Relaxed crystal structures

CaCr2Bi2 (I4/mmm), relaxed in r2SCAN:
{"group": "I4/mmm", "cell": {"a": 4.403, "c": 25.822}, "sites": [["Ca", "4e", 0, 0, 0.2012], ["Cr", "4c", 0, 0.5, 0], ["Cr", "4e", 0, 0, 0.4385], ["Bi", "4e", 0, 0, 0.0762], ["Bi", "4e", 0, 0, 0.3282]]}

CaCr2Bi2 (P-3m1), relaxed in r2SCAN:
{"group": "P-3m1", "cell": {"a": 4.673, "c": 7.425}, "sites": [["Ca", "1a", 0, 0, 0], ["Cr", "2d", "1/3", "2/3", 0.6313], ["Bi", "2d", "1/3", "2/3", 0.2524]]}

CaCr2Bi2 (I4/mmm), relaxed in r2SCAN:
{"group": "I4/mmm", "cell": {"a": 4.317, "c": 13.989}, "sites": [["Ca", "2a", 0, 0, 0], ["Cr", "4d", 0, 0.5, 0.25], ["Bi", "4e", 0, 0, 0.3806]]}

CaCr2Bi2 (Pmma), relaxed in r2SCAN:
{"group": "Pmma", "cell": {"a": 4.423, "b": 4.513, "c": 95.357}, "sites": [["Bi", "2f", 0.75, 0.5, 0.0117], ["Ca", "2e", 0.25, 0, 0.0191], ["Bi", "2f", 0.25, 0.5, 0.045], ["Bi", "2e", 0.75, 0, 0.0485], ["Ca", "2f", 0.75, 0.5, 0.0744], ["Bi", "2e", 0.25, 0, 0.0818], ["Bi", "2e", 0.75, 0, 0.1052], ["Ca", "2f", 0.25, 0.5, 0.1127], ["Bi", "2e", 0.25, 0, 0.1385], ["Bi", "2f", 0.75, 0.5, 0.142], ["Ca", "2e", 0.75, 0, 0.1679], ["Bi", "2f", 0.25, 0.5, 0.1754], ["Bi", "2f", 0.75, 0.5, 0.1987], ["Ca", "2e", 0.25, 0, 0.2062], ["Bi", "2f", 0.25, 0.5, 0.2321], ["Bi", "2e", 0.75, 0, 0.2355], ["Ca", "2f", 0.75, 0.5, 0.2615], ["Bi", "2e", 0.25, 0, 0.2689], ["Bi", "2e", 0.75, 0, 0.2921], ["Ca", "2f", 0.25, 0.5, 0.3], ["Bi", "2e", 0.25, 0, 0.3258], ["Bi", "2f", 0.75, 0.5, 0.3288], ["Ca", "2e", 0.75, 0, 0.3555], ["Bi", "2f", 0.25, 0.5, 0.3658], ["Cr", "2e", 0.25, 0, 0.3846], ["Cr", "2f", 0.75, 0.5, 0.3848], ["Cr", "2f", 0.25, 0.5, 0.3993], ["Cr", "2e", 0.75, 0, 0.3993], ["Cr", "2e", 0.25, 0, 0.4151], ["Cr", "2f", 0.75, 0.5, 0.4151], ["Cr", "2f", 0.25, 0.5, 0.4304], ["Cr", "2e", 0.75, 0, 0.4305], ["Cr", "2e", 0.25, 0, 0.4459], ["Cr", "2f", 0.75, 0.5, 0.4459], ["Cr", "2f", 0.25, 0.5, 0.4613], ["Cr", "2e", 0.75, 0, 0.4614], ["Cr", "2e", 0.25, 0, 0.4768], ["Cr", "2f", 0.75, 0.5, 0.4768], ["Cr", "2f", 0.25, 0.5, 0.4923], ["Cr", "2e", 0.75, 0, 0.4923]]}

CaCr2Bi2 (P21/m), relaxed in r2SCAN:
{"group": "P2_1/m", "cell": {"a": 4.506, "b": 4.434, "c": 47.905, "beta": 90.19}, "sites": [["Ca", "2e", 0.0005, 0.25, 0.0381], ["Ca", "2e", 0.4953, 0.25, 0.8521], ["Ca", "2e", 0.5098, 0.25, 0.2247], ["Ca", "2e", 1.0061, 0.25, 0.6643], ["Cr", "2e", 0.0021, 0.25, 0.5773], ["Cr", "2e", 0.0005, 0.25, 0.5153], ["Cr", "2e", -0.0012, 0.25, 0.454], ["Cr", "2e", -0.0027, 0.25, 0.3934], ["Cr", "2e", 0.503, 0.25, 0.6062], ["Cr", "2e", 0.5013, 0.25, 0.5459], ["Cr", "2e", 0.4996, 0.25, 0.4844], ["Cr", "2e", 0.498, 0.25, 0.4226], ["Bi", "2e", 0.0049, 0.25, 0.1628], ["Bi", "2e", 0.0153, 0.25, 0.2761], ["Bi", "2e", 0.5182, 0.25, 0.7176], ["Bi", "2e", 0.4998, 0.25, 0.9769], ["Bi", "2e", 0.5024, 0.25, 0.0896], ["Bi", "2e", 0.4958, 0.25, 0.3561], ["Bi", "2e", 0.9899, 0.25, 0.7912], ["Bi", "2e", 0.9977, 0.25, 0.9037]]}
